Relaxed crystal structures

NaCuZrSe3 (Pnma), relaxed in r2SCAN:
{"group": "Pnma", "cell": {"a": 13.599, "b": 3.851, "c": 10.324}, "sites": [["Na", "4c", 0.2274, 0.25, 0.0451], ["Cu", "4c", 0.4931, 0.25, 0.5906], ["Zr", "4c", 0.0097, 0.25, 0.3219], ["Se", "4c", 0.1039, 0.25, 0.5641], ["Se", "4c", 0.3634, 0.25, 0.7513], ["Se", "4c", 0.3954, 0.25, 0.3826]]}

CsCuThSe3 (Cmcm), relaxed in r2SCAN:
{"group": "Cmcm", "cell": {"a": 4.245, "b": 16.003, "c": 10.982}, "sites": [["Cs", "4c", 0, 0.7421, 0.25], ["Cu", "4c", 0, 0.4684, 0.25], ["Th", "4a", 0, 0, 0], ["Se", "8f", 0, 0.383, 0.0648], ["Se", "4c", 0, 0.0573, 0.25]]}

BaCuBSe3 (P21/c), relaxed in r2SCAN:
{"group": "P2_1/c", "cell": {"a": 7.2, "b": 9.872, "c": 9.728, "beta": 116.96}, "sites": [["Ba", "4e", 0.4356, 0.7377, 0.3531], ["Cu", "4e", 0.9877, 0.9676, 0.1193], ["B", "4e", 0.1626, 0.2375, 0.2174], ["Se", "4e", 0.9213, 0.2121, 0.014], ["Se", "4e", 0.3092, 0.0765, 0.3279], ["Se", "4e", 0.2799, 0.4137, 0.3065]]}

CsNaCuSe3 (P-62m), relaxed in r2SCAN:
{"group": "P-62m", "cell": {"a": 7.817, "c": 7.41}, "sites": [["Cs", "2c", "1/3", "2/3", 0], ["Na", "2d", "1/3", "2/3", 0.5], ["Cu", "2e", 0, 0, 0.3286], ["Se", "6i", 0.3047, 0, 0.3346]]}

RbCuThSe3 (Cmcm), relaxed in r2SCAN:
{"group": "Cmcm", "cell": {"a": 4.231, "b": 15.174, "c": 10.962}, "sites": [["Rb", "4c", 0, 0.7441, 0.25], ["Cu", "4c", 0, 0.4687, 0.25], ["Th", "4a", 0, 0, 0], ["Se", "8f", 0, 0.3768, 0.0666], ["Se", "4c", 0, 0.0626, 0.25]]}

RaLaCuSe3 (Cmcm), relaxed in r2SCAN:
{"group": "Cmcm", "cell": {"a": 4.342, "b": 14.347, "c": 11.205}, "sites": [["Ra", "4c", 0, 0.7444, 0.25], ["Cu", "4c", 0, 0.4658, 0.25], ["La", "4a", 0, 0, 0], ["Se", "8f", 0, 0.3654, 0.0715], ["Se", "4c", 0, 0.0648, 0.25]]}

BaCuBSe3 (Pmn21), relaxed in r2SCAN:
{"group": "Pmn2_1", "cell": {"a": 8.521, "b": 8.67, "c": 8.943}, "sites": [["Ba", "2a", 0, 0.0868, 0.02], ["Ba", "2a", 0, 0.4448, 0.6747], ["B", "2a", 0, 1.007, 0.665], ["B", "2a", 0, 0.4334, 0.106], ["Cu", "4b", 0.2567, 0.2677, 0.4056], ["Se", "2a", 0, 0.3248, 0.2998], ["Se", "2a", 0, 0.8097, 0.7811], ["Se", "4b", 0.2015, 0.1111, 0.637], ["Se", "4b", 0.3053, 0.5442, 0.4941]]}
